Relaxed surfaces of TbInF4 (Cm)

Miller indices refer to the conventional cell with roughly a = 6.9 Å, b = 4.0 Å, c = 7.6 Å, beta = 89.5°. A slab's termination, or an adsorbate's site, needn't be the most stable one. Unless it was free, the lattice is the bulk crystal's, which may come from another functional.

A (001) slab (16 F, 4 In and 4 Tb atoms), relaxed in r2SCAN with the first 8 atoms held:
24
Lattice="3.9683 0 0 0 6.8691 0 0 0 30.6666" pbc="T T F"
F 1.984 3.4 13.667
F 0 6.834 13.667
In 1.984 1.723 15.333
In 0 5.157 15.333
F 0 0.016 16.941
F 1.984 3.451 16.941
F 1.984 1.21 18.662
F 0 4.644 18.662
In 0 4.657 8.02
F 0 6.453 9.325
F 1.984 3.912 9.356
F 1.984 1.187 10.882
F 0 4.503 11.202
Tb 1.984 3.404 11.508
Tb 0 6.856 11.458
F 1.984 5.766 11.906
F 0 2.209 11.975
Tb 0 0.079 19.116
Tb 1.984 3.499 19.116
F 0 2.366 19.366
F 1.984 5.787 19.702
F 1.984 2.936 21.227
F 0 0.438 21.298
In 1.984 1.204 22.622

A (010) slab (24 F, 6 In and 6 Tb atoms), relaxed in r2SCAN with the first 12 atoms held:
36
Lattice="6.8691 0 0 -0.0717 7.6433 0 0 0 25.3007" pbc="T T F"
Tb 0 0 11.658
F 4.588 0.445 11.658
F 0.035 2.179 11.658
In 1.712 3.846 11.658
F -0.016 5.454 11.658
F 2.225 7.174 11.658
Tb 3.435 0 13.642
F 1.154 0.445 13.642
F 3.469 2.179 13.642
In 5.147 3.846 13.642
F 3.418 5.454 13.642
F 5.659 7.174 13.642
F 0.392 1.89 6.918
F 6.638 5.715 6.971
In 1.322 4.01 7.505
F 4.715 0.459 7.806
Tb 0.018 0.017 7.853
F 2.062 6.916 7.94
In 5.152 3.814 9.462
Tb 3.385 7.627 9.612
F 1.145 0.684 9.708
F 3.599 2.194 9.711
F 5.756 7.038 9.727
F 3.61 5.411 9.794
F 0.175 5.411 15.506
F 4.58 0.684 15.593
F 0.164 2.194 15.589
F 2.322 7.038 15.574
Tb -0.05 7.627 15.689
In 1.717 3.814 15.838
Tb 3.453 0.017 17.448
F 5.497 6.916 17.36
F 1.28 0.459 17.495
In 4.756 4.01 17.796
F 3.203 5.715 18.33
F 3.826 1.89 18.383

A (001) slab (8 F, 2 In and 2 Tb atoms), relaxed in r2SCAN with the first 4 atoms held:
12
Lattice="3.9665 0 0 1.9814 3.4361 0 0 0 29" pbc="T T F"
F 3.973 2.295 11.932
F 0.03 0.017 13.667
In 1.482 0.856 15.333
F 5.934 3.428 16.941
In 1.569 0.906 7.867
F 0.063 0.036 9.302
F 1.988 1.149 10.945
Tb 5.944 3.434 11.573
F 1.924 1.112 18.578
Tb 5.886 3.4 19.286
F 3.908 2.257 19.546
F 5.937 3.43 21.332

A (110) slab (20 F, 5 In and 5 Tb atoms), relaxed in r2SCAN with the first 15 atoms held:
30
Lattice="3.9665 0 0 -0.0621 7.6434 0 0 0 31.4097" pbc="T T F"
F 0.026 2.147 12.292
F -0.018 5.421 12.282
Tb 3.901 7.611 12.265
In 1.479 3.81 13.139
F 1.923 7.137 13.411
F 0.003 0.402 14.562
F 2.008 2.131 15.729
F 1.964 5.405 15.718
Tb 1.916 7.595 15.701
In 3.46 3.794 16.575
F 3.904 7.121 16.848
F 1.984 0.386 17.998
Tb 3.897 7.579 19.137
F 0.023 2.115 19.165
F -0.021 5.389 19.154
F 0.009 0.207 7.747
F 2.008 5.511 8.512
F 2.043 2.182 8.742
Tb 1.978 0.017 8.833
In 3.452 3.913 9.38
F -0.058 7.083 10.071
F 1.987 0.461 11.126
In 1.398 3.764 19.982
F 1.923 7.062 20.342
F 0.005 0.502 21.381
Tb 1.921 7.563 22.565
F 1.968 5.383 22.824
F 2.015 2.02 23.142
F -0.056 7.314 23.689
In 3.251 3.809 23.884

A (201) slab (20 F, 5 In and 5 Tb atoms), relaxed in r2SCAN with the first 10 atoms held:
30
Lattice="3.9683 0 0 -1.9841 8.3504 0 0 0 29.7403" pbc="T T F"
F 0 0.784 12.619
F 1.984 3.638 12.563
F 0 3.262 13.977
F 1.984 6.158 13.984
In 0 0.009 14.848
Tb 1.984 4.15 14.831
F 0 5.021 15.707
F 1.984 2.167 15.763
F 1.984 4.645 17.121
F 0 7.541 17.128
F 0 0.62 7.623
F 1.984 3.32 7.993
Tb 1.984 1.259 8.638
In 1.984 5.392 8.88
F 0 2.078 9.558
F 0 7.691 9.662
F 0 4.676 10.579
F 1.984 1.828 10.907
Tb 0 2.768 11.724
In 0 7.115 11.928
Tb 0 5.549 17.998
In 1.984 1.368 18.249
F 1.984 6.41 18.818
F 0 3.712 19.195
F 0 0.577 19.988
F 0 6.274 20.16
Tb 1.984 7.076 21.062
In 0 3.367 21.458
F 1.984 4.932 21.574
F 0 7.633 22.135
